Relaxed structures: Pnma ScAlO3(001) on Fm-3m LiCl(100)

2 cells of ScAlO3(001) on 6 of LiCl(100), with [010] along [011]; the film is strained by +3.2% and +0.1% in the plane and −0.9% along its normal. The learned potential PET-MAD placed the film on the substrate, for up to three pairs of terminations. DFT then relaxed up to 6 Å on each side of the interface, with the rest of the substrate held and the rest of the film rigid, and the same atoms of each slab alone.

The interface (32 Al, 48 Cl, 48 Li, 96 O and 32 Sc atoms), relaxed in r2SCAN+rVV10:
256
Lattice="7.1879 0 0 0 10.7818 0 0 0 53.76" pbc="T T F"
Cl 0.003 3.591 7.4
Cl 3.597 3.591 7.4
Cl 0.003 7.185 7.4
Cl 3.597 7.185 7.4
Cl 0.003 10.779 7.4
Cl 3.597 10.779 7.4
Li 1.8 1.8 7.576
Li 5.394 1.8 7.576
Li 1.8 5.394 7.576
Li 5.394 5.394 7.576
Li 1.8 8.988 7.576
Li 5.394 8.988 7.576
Li 0.009 0.006 9.941
Li 3.603 0.006 9.941
Li 0.009 3.6 9.941
Li 3.603 3.6 9.941
Li 0.009 7.194 9.941
Li 3.603 7.194 9.941
Cl 1.797 1.794 10.007
Cl 5.391 1.794 10.007
Cl 1.797 5.388 10.007
Cl 5.391 5.388 10.007
Cl 1.797 8.982 10.007
Cl 5.391 8.982 10.007
Cl 0 0 12.526
Cl 3.594 0 12.526
Li 1.797 1.797 12.526
Li 5.391 1.797 12.526
Cl 0 3.594 12.526
Cl 3.594 3.594 12.526
Li 1.797 5.391 12.526
Li 5.391 5.391 12.526
Cl 0 7.188 12.526
Cl 3.594 7.188 12.526
Li 1.797 8.985 12.526
Li 5.391 8.985 12.526
Li 0 0 15.067
Li 3.594 0 15.067
Cl 1.797 1.797 15.067
Cl 5.391 1.797 15.067
Li 0 3.594 15.067
Li 3.594 3.594 15.067
Cl 1.797 5.391 15.067
Cl 5.391 5.391 15.067
Li 0 7.188 15.067
Li 3.594 7.188 15.067
Cl 1.797 8.985 15.067
Cl 5.391 8.985 15.067
Cl 0 0 17.608
Cl 3.594 0 17.608
Li 1.797 1.797 17.608
Li 5.391 1.797 17.608
Cl 0 3.594 17.608
Cl 3.594 3.594 17.608
Li 1.797 5.391 17.608
Li 5.391 5.391 17.608
Cl 0 7.188 17.608
Cl 3.594 7.188 17.608
Li 1.797 8.985 17.608
Li 5.391 8.985 17.608
Li 0 0 20.149
Li 3.594 0 20.149
Cl 1.797 1.797 20.149
Cl 5.391 1.797 20.149
Li 0 3.594 20.149
Li 3.594 3.594 20.149
Cl 1.797 5.391 20.149
Cl 5.391 5.391 20.149
Li 0 7.188 20.149
Li 3.594 7.188 20.149
Cl 1.797 8.985 20.149
Cl 5.391 8.985 20.149
Cl 3.613 0.07 22.581
Cl 7.17 0.07 22.581
Li 5.392 1.878 22.613
Li 1.797 8.882 22.643
Li 1.798 1.843 22.699
Li 1.797 5.405 22.679
Li 5.391 5.427 22.686
Cl 0.005 7.133 22.686
Cl 3.59 7.132 22.686
Li 5.391 8.883 22.656
Cl 3.607 3.622 22.883
Cl 7.176 3.622 22.883
Li 3.61 10.674 24.901
Li 7.175 10.674 24.902
Cl 1.798 9.048 25.037
Cl 5.392 9.125 25.024
Cl 1.799 1.526 25.248
Cl 5.393 1.63 25.625
Li 0.073 7.566 25.78
Li 3.526 7.567 25.78
Li 0.185 3.184 25.899
Li 3.413 3.184 25.898
Cl 1.799 5.408 25.98
Cl 5.394 5.971 25.958
O 0.286 2.661 27.708
O 3.314 2.662 27.707
O 0.245 7.905 27.667
O 3.355 7.905 27.666
O 5.394 9.378 28.138
O 5.394 3.998 28.197
Sc 5.394 7.241 28.224
Sc 5.394 1.959 28.317
Sc 1.8 1.442 28.386
Sc 1.8 6.741 28.377
Al 3.608 9.517 28.574
Al 7.18 9.516 28.575
O 1.8 10.069 28.575
Al 3.614 4.173 28.692
Al 7.175 4.173 28.692
O 1.8 4.609 28.988
O 4.005 0.556 29.311
O 6.782 0.556 29.311
O 4.02 5.935 29.348
O 6.768 5.934 29.349
O 3.942 3.293 30.222
O 6.848 3.294 30.223
O 3.868 8.725 30.175
O 6.921 8.726 30.176
O 1.8 7.24 30.34
O 1.8 1.843 30.354
Sc 5.394 4.701 30.845
Sc 5.394 10.08 30.788
Al 3.608 1.582 30.936
Al 7.18 1.582 30.936
Al 3.604 6.99 30.919
Al 7.184 6.99 30.92
Sc 1.8 3.87 31.1
Sc 1.8 9.24 31.126
O 5.394 1.314 31.504
O 5.394 6.757 31.494
O 0.446 5.352 31.863
O 3.155 5.351 31.862
O 0.458 10.736 31.86
O 3.144 10.735 31.859
O 0.449 2.613 32.503
O 3.149 2.614 32.5
O 0.459 8.014 32.488
O 3.14 8.015 32.485
O 5.398 4.054 32.797
O 5.398 9.445 32.797
Sc 1.8 1.194 33.274
Sc 1.8 6.584 33.274
Al 0.003 4.29 33.382
Al 3.597 4.291 33.382
Al 0.003 9.681 33.382
Al 3.597 9.682 33.382
Sc 5.396 1.998 33.49
Sc 5.396 7.389 33.49
O 1.797 4.53 33.966
O 1.797 9.921 33.966
O 4.029 0.554 34.306
O 6.745 0.569 34.302
O 4.029 5.945 34.306
O 6.745 5.96 34.302
O 4.03 3.248 34.898
O 6.747 3.265 34.904
O 4.03 8.639 34.898
O 6.747 8.656 34.904
O 1.796 1.834 35.238
O 1.796 7.225 35.238
Sc 5.394 4.694 35.715
Sc 5.394 10.085 35.715
Al 0.003 1.595 35.824
Al 3.596 1.596 35.823
Al 0.003 6.986 35.824
Al 3.596 6.987 35.823
Sc 1.799 3.889 35.929
Sc 1.799 9.28 35.929
O 5.398 1.359 36.407
O 5.398 6.75 36.407
O 0.448 5.317 36.744
O 3.164 5.334 36.747
O 0.448 10.708 36.744
O 3.164 10.725 36.747
O 0.447 2.623 37.344
O 3.161 2.64 37.337
O 0.447 8.013 37.344
O 3.161 8.031 37.337
O 5.398 4.054 37.678
O 5.398 9.445 37.678
Sc 1.8 1.194 38.156
Sc 1.8 6.584 38.156
Al 0.003 4.29 38.264
Al 3.597 4.291 38.264
Al 0.003 9.681 38.264
Al 3.597 9.682 38.264
Sc 5.396 1.998 38.372
Sc 5.396 7.389 38.372
O 1.797 4.53 38.848
O 1.797 9.921 38.848
O 4.029 0.554 39.188
O 6.745 0.569 39.184
O 4.029 5.945 39.188
O 6.745 5.96 39.184
O 4.03 3.248 39.779
O 6.747 3.265 39.786
O 4.03 8.639 39.779
O 6.747 8.656 39.786
O 1.796 1.834 40.12
O 1.796 7.225 40.12
Sc 5.394 4.694 40.597
Sc 5.394 10.085 40.597
Al 0.003 1.595 40.705
Al 3.596 1.596 40.705
Al 0.003 6.986 40.705
Al 3.596 6.987 40.705
Sc 1.799 3.889 40.811
Sc 1.799 9.28 40.811
O 5.398 1.359 41.289
O 5.398 6.75 41.289
O 0.463 5.323 41.612
O 3.135 5.325 41.615
O 0.463 10.714 41.612
O 3.135 10.716 41.615
O 0.466 2.644 42.212
O 3.134 2.644 42.21
O 0.466 8.035 42.212
O 3.134 8.035 42.21
O 5.394 4.045 42.566
O 5.394 9.435 42.566
Sc 1.8 1.156 42.957
Sc 1.8 6.547 42.957
Al 3.602 4.269 43.16
Al 7.186 4.269 43.159
Al 3.602 9.659 43.16
Al 7.186 9.659 43.159
Sc 5.395 2.008 43.305
Sc 5.395 7.399 43.305
O 1.8 4.549 43.739
O 1.8 9.94 43.739
O 3.946 0.589 43.956
O 6.845 0.59 43.955
O 3.946 5.979 43.956
O 6.845 5.981 43.955
O 4.031 3.198 44.684
O 6.758 3.2 44.686
O 4.031 8.589 44.684
O 6.758 8.591 44.686
Al 3.621 1.453 45.541
Al 7.168 1.453 45.542
O 1.8 1.986 45.541
Al 3.621 6.844 45.541
Al 7.168 6.844 45.542
O 1.8 7.377 45.541
Sc 5.394 4.682 45.636
Sc 5.394 10.073 45.636
Sc 1.798 4.152 45.727
Sc 1.798 9.543 45.727
O 5.394 1.388 46.042
O 5.394 6.779 46.042
O 0.2 5.186 46.37
O 3.399 5.184 46.37
O 0.2 10.577 46.37
O 3.399 10.575 46.37

The strained slab of Pnma ScAlO3(001) alone (32 Al, 96 O and 32 Sc atoms), relaxed in r2SCAN+rVV10:
160
Lattice="7.1879 0 0 0 10.7818 0 0 0 32" pbc="T T F"
O 0.206 2.514 6.689
O 3.394 2.514 6.689
O 0.206 7.905 6.689
O 3.395 7.905 6.688
O 5.395 4.092 7.007
O 5.395 9.482 7.007
Sc 1.8 1.464 7.316
Sc 1.801 6.855 7.316
Sc 5.394 2.012 7.403
Sc 5.394 7.403 7.403
Al 3.62 4.161 7.515
Al 7.169 4.161 7.515
O 1.801 4.687 7.547
Al 3.62 9.552 7.515
Al 7.17 9.551 7.515
O 1.801 10.078 7.548
O 4.029 0.519 8.356
O 6.76 0.52 8.356
O 4.029 5.91 8.356
O 6.76 5.91 8.356
O 3.955 3.299 9.097
O 6.835 3.299 9.098
O 3.956 8.689 9.097
O 6.836 8.69 9.098
O 1.801 1.876 9.302
O 1.8 7.267 9.302
Sc 5.395 4.721 9.747
Sc 5.395 10.112 9.747
Al 3.604 1.591 9.881
Al 7.185 1.591 9.881
Al 3.604 6.982 9.881
Al 7.185 6.981 9.881
Sc 1.801 3.865 10.085
Sc 1.801 9.257 10.085
O 5.395 1.361 10.478
O 5.394 6.752 10.478
O 0.465 5.354 10.824
O 3.138 5.353 10.824
O 0.464 10.745 10.824
O 3.138 10.744 10.824
O 0.462 2.643 11.432
O 3.138 2.644 11.429
O 0.462 8.034 11.432
O 3.138 8.034 11.429
O 5.399 4.07 11.754
O 5.399 9.461 11.754
Sc 1.8 1.209 12.231
Sc 1.8 6.6 12.231
Al 0.004 4.306 12.339
Al 3.598 4.307 12.339
Al 0.004 9.697 12.339
Al 3.598 9.698 12.339
Sc 5.396 2.014 12.447
Sc 5.396 7.405 12.447
O 1.797 4.546 12.923
O 1.797 9.937 12.923
O 4.03 0.57 13.263
O 6.746 0.585 13.259
O 4.03 5.961 13.263
O 6.746 5.976 13.259
O 4.031 3.264 13.855
O 6.747 3.281 13.861
O 4.031 8.655 13.855
O 6.747 8.672 13.861
O 1.796 1.85 14.195
O 1.796 7.241 14.195
Sc 5.395 4.71 14.672
Sc 5.395 10.101 14.672
Al 0.003 1.611 14.781
Al 3.596 1.612 14.78
Al 0.003 7.002 14.781
Al 3.596 7.003 14.78
Sc 1.8 3.905 14.886
Sc 1.8 9.296 14.886
O 5.398 1.375 15.364
O 5.398 6.766 15.364
O 0.448 5.333 15.701
O 3.165 5.35 15.704
O 0.448 10.724 15.701
O 3.165 10.741 15.704
O 0.447 2.638 16.301
O 3.161 2.656 16.294
O 0.447 8.029 16.301
O 3.161 8.046 16.294
O 5.399 4.07 16.635
O 5.399 9.461 16.635
Sc 1.8 1.209 17.113
Sc 1.8 6.6 17.113
Al 0.004 4.306 17.221
Al 3.598 4.307 17.221
Al 0.004 9.697 17.221
Al 3.598 9.698 17.221
Sc 5.396 2.014 17.329
Sc 5.396 7.405 17.329
O 1.797 4.546 17.805
O 1.797 9.937 17.805
O 4.03 0.57 18.145
O 6.746 0.585 18.14
O 4.03 5.961 18.145
O 6.746 5.976 18.14
O 4.031 3.264 18.736
O 6.747 3.281 18.743
O 4.031 8.655 18.736
O 6.747 8.672 18.743
O 1.796 1.85 19.077
O 1.796 7.241 19.077
Sc 5.395 4.71 19.554
Sc 5.395 10.101 19.554
Al 0.003 1.611 19.662
Al 3.596 1.612 19.662
Al 0.003 7.002 19.662
Al 3.596 7.003 19.662
Sc 1.8 3.905 19.768
Sc 1.8 9.296 19.768
O 5.398 1.375 20.246
O 5.398 6.766 20.246
O 0.464 5.339 20.569
O 3.136 5.341 20.572
O 0.464 10.73 20.569
O 3.136 10.732 20.572
O 0.466 2.66 21.169
O 3.135 2.66 21.167
O 0.466 8.051 21.169
O 3.135 8.051 21.167
O 5.394 4.061 21.523
O 5.394 9.451 21.523
Sc 1.801 1.171 21.914
Sc 1.801 6.562 21.914
Al 3.602 4.284 22.117
Al 7.186 4.284 22.116
Al 3.602 9.675 22.117
Al 7.186 9.675 22.116
Sc 5.396 2.024 22.262
Sc 5.396 7.414 22.262
O 1.8 4.565 22.696
O 1.8 9.956 22.696
O 3.946 0.605 22.913
O 6.846 0.606 22.912
O 3.946 5.995 22.913
O 6.846 5.997 22.912
O 4.031 3.214 23.64
O 6.758 3.216 23.643
O 4.031 8.605 23.64
O 6.758 8.607 23.643
Al 3.622 1.469 24.498
Al 7.168 1.469 24.499
O 1.801 2.002 24.498
Al 3.622 6.86 24.498
Al 7.168 6.86 24.499
O 1.801 7.392 24.498
Sc 5.394 4.698 24.593
Sc 5.394 10.089 24.593
Sc 1.799 4.168 24.684
Sc 1.799 9.559 24.684
O 5.395 1.404 24.999
O 5.395 6.795 24.999
O 0.201 5.202 25.327
O 3.4 5.2 25.327
O 0.201 10.593 25.327
O 3.4 10.591 25.327
